Relaxed crystal structures

LaMgSi2 (P-3m1), relaxed in r2SCAN:
{"group": "P-3m1", "cell": {"a": 4.316, "c": 11.677}, "sites": [["La", "2c", 0, 0, 0.3087], ["Mg", "2d", "1/3", "2/3", 0.9194], ["Si", "2d", "1/3", "2/3", 0.1586], ["Si", "2d", "1/3", "2/3", 0.5146]]}

LaAlSi2 (P-6m2), relaxed in r2SCAN:
{"group": "P-6m2", "cell": {"a": 4.137, "c": 12.486}, "sites": [["La", "2g", 0, 0, 0.3219], ["Al", "2h", "1/3", "2/3", 0.1084], ["Si", "2i", "2/3", "1/3", 0.1659], ["Si", "1d", "1/3", "2/3", 0.5], ["Si", "1f", "2/3", "1/3", 0.5]]}

ThAlSi2 (P-6m2), relaxed in r2SCAN:
{"group": "P-6m2", "cell": {"a": 4.099, "c": 12.205}, "sites": [["Th", "2g", 0, 0, 0.3313], ["Al", "2h", "1/3", "2/3", 0.1074], ["Si", "2i", "2/3", "1/3", 0.176], ["Si", "1d", "1/3", "2/3", 0.5], ["Si", "1f", "2/3", "1/3", 0.5]]}

LaMgSi2 (Cmcm), relaxed in r2SCAN:
{"group": "Cmcm", "cell": {"a": 4.374, "b": 18.487, "c": 4.28}, "sites": [["La", "4c", 0, 0.0927, 0.25], ["Mg", "4c", 0, 0.7504, 0.25], ["Si", "4c", 0, 0.3406, 0.25], ["Si", "4c", 0, 0.47, 0.25]]}

LaAlSi2 (P3m1), relaxed in r2SCAN:
{"group": "P3m1", "cell": {"a": 4.267, "c": 11.147}, "sites": [["La", "1a", 0, 0, 0.31], ["La", "1a", 0, 0, 0.7086], ["Al", "1b", "1/3", "2/3", 0.9185], ["Si", "1c", "2/3", "1/3", 0.1033], ["Si", "1b", "1/3", "2/3", 0.1384], ["Si", "1c", "2/3", "1/3", 0.8875], ["Al", "1b", "1/3", "2/3", 0.5194], ["Si", "1c", "2/3", "1/3", 0.5018]]}

LaBeSi2 (P-3m1), relaxed in r2SCAN:
{"group": "P-3m1", "cell": {"a": 4.028, "c": 11.174}, "sites": [["La", "2c", 0, 0, 0.2975], ["Be", "2d", "1/3", "2/3", 0.9032], ["Si", "2d", "1/3", "2/3", 0.1169], ["Si", "2d", "1/3", "2/3", 0.5098]]}

LaBeSi2 (C2/m), relaxed in r2SCAN:
{"group": "C2/m", "cell": {"a": 7.064, "b": 4.049, "c": 10.791, "beta": 84.11}, "sites": [["La", "4i", 0.0279, 0, 0.2963], ["Be", "4i", 0.2638, 0, 0.9187], ["Si", "4i", 0.4023, 0, 0.1033], ["Si", "4i", 0.3327, 0, 0.5045]]}
